Relaxed surfaces of Sr2La2O5 (Cmce)

Miller indices refer to the conventional cell with roughly a = 12.4 Å, b = 6.9 Å, c = 6.9 Å. A slab's termination, or an adsorbate's site, needn't be the most stable one. Unless it was free, the lattice is the bulk crystal's, which may come from another functional.

A (010) slab with H2O added as an adsorbate (2 H, 12 La, 31 O and 12 Sr atoms), relaxed in r2SCAN with the first 15 atoms held:
57
Lattice="6.8577 0 0 0 12.2767 0 0 0 25.8718" pbc="T T F"
O 3.776 6.143 6.43
Sr 2.954 3.835 6.793
Sr 2.956 8.452 6.796
La 5.747 6.142 7.668
La 4.501 0.006 7.814
O 2.712 1.592 7.787
O 0.953 4.571 7.756
O 0.955 7.714 7.76
O 2.714 10.697 7.784
O 4.379 4.54 8.841
O 4.379 7.744 8.842
La 1.294 0.004 8.869
O 5.843 1.439 8.995
La 2.185 6.143 8.961
O 5.843 10.847 8.993
Sr 6.847 3.537 9.774
Sr 6.846 8.748 9.776
O 3.479 0.004 10.021
O 6.757 6.142 9.998
Sr 3.487 2.567 10.101
Sr 3.487 9.718 10.101
O 1.117 1.575 10.974
O 2.305 4.566 11.025
O 2.306 7.718 11.019
O 1.115 10.711 10.972
La 5.802 0.003 11.086
La 4.557 6.146 11.112
La 2.356 0.001 12.279
La 1.126 6.146 12.275
O 4.57 1.589 12.406
O 5.743 4.571 12.365
O 5.746 7.719 12.362
O 4.562 10.708 12.412
Sr 0.075 2.567 13.294
Sr 0.068 9.725 13.309
O 0.028 0.008 13.381
O 3.337 6.148 13.378
Sr 3.425 3.554 13.599
Sr 3.425 8.742 13.61
O 2.395 1.446 14.34
O 2.366 10.83 14.331
La 5.637 6.145 14.429
La 4.73 0.026 14.456
O 0.965 4.544 14.545
O 0.959 7.745 14.554
La 1.143 0.003 15.6
O 4.399 4.569 15.616
O 4.4 7.716 15.622
O 6.155 1.57 15.691
La 2.336 6.143 15.719
O 6.144 10.713 15.705
Sr 6.399 3.846 16.608
Sr 6.395 8.433 16.626
O 0.357 6.137 16.947
H 5.001 11.476 16.897
H 4.962 0.715 16.99
O 4.388 12.212 17.18

A (010) slab with H2O added as an adsorbate (2 H, 12 La, 31 O and 12 Sr atoms), relaxed in r2SCAN with the first 15 atoms held:
57
Lattice="6.8577 0 0 0 12.2767 0 0 0 25.8718" pbc="T T F"
O 3.776 6.143 6.43
Sr 2.954 3.835 6.793
Sr 2.956 8.452 6.796
La 5.747 6.142 7.668
La 4.501 0.006 7.814
O 2.712 1.592 7.787
O 0.953 4.571 7.756
O 0.955 7.714 7.76
O 2.714 10.697 7.784
O 4.379 4.54 8.841
O 4.379 7.744 8.842
La 1.294 0.004 8.869
O 5.843 1.439 8.995
La 2.185 6.143 8.961
O 5.843 10.847 8.993
Sr 6.84 3.539 9.765
Sr 6.849 8.748 9.771
O 3.482 0.002 10.019
O 6.758 6.145 9.995
Sr 3.485 2.567 10.099
Sr 3.49 9.718 10.112
O 1.132 1.575 10.949
O 2.302 4.564 11.041
O 2.31 7.717 11.034
O 1.129 10.702 10.972
La 5.803 0.006 11.085
La 4.558 6.158 11.107
La 2.368 0.007 12.273
O 5.73 4.57 12.343
La 1.136 6.141 12.292
O 5.741 7.732 12.348
O 4.573 1.59 12.389
O 4.555 10.71 12.416
O 0.059 0.012 13.331
Sr 0.096 2.591 13.252
Sr 0.055 9.726 13.276
O 3.321 6.145 13.411
Sr 3.494 3.549 13.595
Sr 3.394 8.748 13.656
O 2.381 1.492 14.324
La 5.645 6.165 14.416
O 2.413 10.875 14.394
La 4.724 0.033 14.475
O 0.888 4.649 14.557
O 0.882 7.745 14.651
La 1.083 0.056 15.547
O 6.143 1.616 15.526
O 4.465 4.604 15.61
O 4.374 7.715 15.645
O 6.128 10.771 15.579
La 2.413 6.05 15.786
Sr 6.526 3.734 16.599
Sr 6.321 8.611 16.579
O 0.288 6.435 17.275
H 2.698 3.745 17.519
O 1.879 4.248 17.525
H 0.684 5.928 17.993

A (010) slab with H2O added as an adsorbate (2 H, 12 La, 31 O and 12 Sr atoms), relaxed in r2SCAN with the first 15 atoms held:
57
Lattice="6.8577 0 0 0 12.2767 0 0 0 25.8718" pbc="T T F"
O 3.776 6.143 6.43
Sr 2.954 3.835 6.793
Sr 2.956 8.452 6.796
La 5.747 6.142 7.668
La 4.501 0.006 7.814
O 2.712 1.592 7.787
O 0.953 4.571 7.756
O 0.955 7.714 7.76
O 2.714 10.697 7.784
O 4.379 4.54 8.841
O 4.379 7.744 8.842
La 1.294 0.004 8.869
O 5.843 1.439 8.995
La 2.185 6.143 8.961
O 5.843 10.847 8.993
Sr 6.825 3.559 9.777
Sr 0.005 8.75 9.763
O 3.462 0 10.022
O 6.754 6.151 9.993
Sr 3.469 2.573 10.076
Sr 3.488 9.716 10.111
O 1.116 1.586 10.982
O 2.316 4.583 11.035
O 2.293 7.725 10.982
O 1.143 10.714 10.972
La 5.771 0.004 11.095
La 4.561 6.216 11.123
O 5.695 4.551 12.326
La 1.115 6.188 12.278
La 2.321 12.274 12.276
O 4.461 1.546 12.384
O 5.803 7.727 12.363
O 4.528 10.694 12.412
O 0.08 0.002 13.328
Sr 6.852 2.576 13.256
Sr 0.047 9.718 13.295
Sr 3.456 3.665 13.4
O 3.353 6.206 13.373
Sr 3.413 8.767 13.742
O 1.026 4.533 14.421
O 2.395 1.67 14.499
La 5.666 6.069 14.515
O 2.484 11.017 14.504
La 4.689 12.236 14.497
O 1.047 7.801 14.551
H 2.327 2.213 15.303
O 6.034 1.563 15.453
O 4.398 4.505 15.546
O 6.122 10.672 15.612
La 0.952 0.024 15.721
La 2.348 6.07 15.694
O 4.419 7.68 15.669
Sr 6.421 8.427 16.607
Sr 6.497 3.634 16.657
O 0.292 6.081 16.799
O 1.427 1.961 17.294
H 2.221 2.152 17.799

A (010) slab with NH3 added as an adsorbate (3 H, 12 La, 1 N, 30 O and 12 Sr atoms), relaxed in r2SCAN with the first 15 atoms held:
58
Lattice="6.8577 0 0 0 12.2767 0 0 0 25.8718" pbc="T T F"
O 3.776 6.143 6.43
Sr 2.954 3.835 6.793
Sr 2.956 8.452 6.796
La 5.747 6.142 7.668
La 4.501 0.006 7.814
O 2.712 1.592 7.787
O 0.953 4.571 7.756
O 0.955 7.714 7.76
O 2.714 10.697 7.784
O 4.379 4.54 8.841
O 4.379 7.744 8.842
La 1.294 0.004 8.869
O 5.843 1.439 8.995
La 2.185 6.143 8.961
O 5.843 10.847 8.993
Sr 6.844 3.542 9.767
Sr 6.847 8.748 9.765
O 3.477 0.006 10.019
O 6.753 6.142 10.001
Sr 3.484 2.57 10.094
Sr 3.486 9.719 10.101
O 1.128 1.584 10.981
O 2.305 4.571 11.026
O 2.306 7.72 11.022
O 1.132 10.714 10.964
La 5.798 0.004 11.088
La 4.55 6.152 11.12
La 2.368 0.004 12.28
La 1.113 6.152 12.281
O 4.542 1.573 12.4
O 5.71 4.558 12.369
O 5.734 7.717 12.367
O 4.555 10.712 12.396
O 0.069 0.01 13.348
Sr 0.047 2.569 13.263
Sr 0.058 9.715 13.264
O 3.336 6.139 13.398
Sr 3.428 3.56 13.565
Sr 3.428 8.744 13.609
O 2.412 10.849 14.374
La 4.707 0.021 14.501
O 2.473 1.449 14.473
O 0.982 4.548 14.483
La 5.623 6.108 14.468
O 0.984 7.757 14.508
O 6.154 1.576 15.568
O 4.372 7.713 15.633
O 6.126 10.688 15.576
La 1.05 12.252 15.562
O 4.416 4.531 15.652
La 2.318 6.162 15.703
H 2.434 2.36 16.229
Sr 6.58 3.792 16.599
Sr 6.365 8.469 16.577
H 3.235 3.592 16.802
O 0.303 6.182 16.861
N 2.426 2.984 17.058
H 2.74 2.433 17.853

A (010) slab with NH3 added as an adsorbate (3 H, 12 La, 1 N, 30 O and 12 Sr atoms), relaxed in r2SCAN with the first 15 atoms held:
58
Lattice="6.8577 0 0 0 12.2767 0 0 0 25.8718" pbc="T T F"
O 3.776 6.143 6.43
Sr 2.954 3.835 6.793
Sr 2.956 8.452 6.796
La 5.747 6.142 7.668
La 4.501 0.006 7.814
O 2.712 1.592 7.787
O 0.953 4.571 7.756
O 0.955 7.714 7.76
O 2.714 10.697 7.784
O 4.379 4.54 8.841
O 4.379 7.744 8.842
La 1.294 0.004 8.869
O 5.843 1.439 8.995
La 2.185 6.143 8.961
O 5.843 10.847 8.993
Sr 6.84 8.772 9.744
Sr 6.836 3.525 9.756
O 6.767 6.156 10.028
O 3.468 12.272 10.001
Sr 3.478 2.548 10.071
Sr 3.468 9.731 10.114
O 1.13 1.582 10.933
O 1.13 10.685 10.965
O 2.343 4.574 11.071
O 2.364 7.694 11.062
La 5.778 12.269 11.09
La 4.566 6.171 11.157
La 2.344 0.022 12.294
O 4.501 1.594 12.318
La 1.13 6.167 12.289
O 5.713 4.595 12.425
O 4.536 10.66 12.37
O 5.766 7.663 12.496
Sr 0.012 2.556 13.244
O 0.002 -0.001 13.3
Sr 0.088 9.749 13.304
Sr 3.362 3.554 13.432
O 3.365 6.118 13.488
Sr 3.468 8.77 13.671
O 2.282 1.537 14.271
O 2.472 10.918 14.448
O 1.007 4.566 14.495
La 5.687 6.092 14.52
O 1.007 7.768 14.547
La 4.709 12.25 14.507
O 5.967 1.694 15.45
La 1.064 0.137 15.622
O 6.128 10.698 15.579
O 4.391 4.284 15.734
La 2.3 6.199 15.706
O 4.409 7.642 15.696
H 4.343 3.33 15.891
Sr 6.367 8.516 16.627
Sr 0 3.628 16.659
O 0.275 6.151 16.808
N 1.58 1.803 17.636
H 2.557 2.098 17.613
H 1.438 1.551 18.614

A (010) slab (12 La, 30 O and 12 Sr atoms), relaxed in r2SCAN with the first 15 atoms held:
54
Lattice="6.8577 0 0 0 12.2767 0 0 0 25.8718" pbc="T T F"
O 3.776 6.143 6.43
Sr 2.954 3.835 6.793
Sr 2.956 8.452 6.796
La 5.747 6.142 7.668
La 4.501 0.006 7.814
O 2.712 1.592 7.787
O 0.953 4.571 7.756
O 0.955 7.714 7.76
O 2.714 10.697 7.784
O 4.379 4.54 8.841
O 4.379 7.744 8.842
La 1.294 0.004 8.869
O 5.843 1.439 8.995
La 2.185 6.143 8.961
O 5.843 10.847 8.993
Sr 6.846 3.536 9.766
Sr 6.846 8.749 9.767
O 3.479 0.005 10.019
O 6.751 6.142 9.998
Sr 3.484 2.566 10.102
Sr 3.486 9.72 10.103
O 1.127 1.579 10.974
O 2.298 4.57 11.015
O 2.297 7.718 11.017
O 1.127 10.71 10.969
La 5.799 0.005 11.093
La 4.548 6.143 11.105
La 2.371 0.003 12.285
La 1.119 6.144 12.271
O 4.555 1.578 12.406
O 5.724 4.568 12.363
O 5.727 7.717 12.36
O 4.554 10.708 12.404
Sr 0.057 2.567 13.273
Sr 0.056 9.72 13.275
O 0.049 0.005 13.356
O 3.323 6.142 13.381
Sr 3.418 3.536 13.61
Sr 3.417 8.748 13.613
O 2.416 1.436 14.386
La 5.615 6.143 14.416
O 2.409 10.846 14.381
La 4.723 0.007 14.508
O 0.95 4.539 14.534
O 0.951 7.744 14.534
La 1.071 0.002 15.562
O 6.141 1.59 15.59
O 4.385 4.57 15.62
O 4.382 7.714 15.622
O 6.142 10.693 15.592
La 2.32 6.14 15.709
Sr 6.386 3.832 16.581
Sr 6.385 8.45 16.582
O 0.347 6.142 16.944
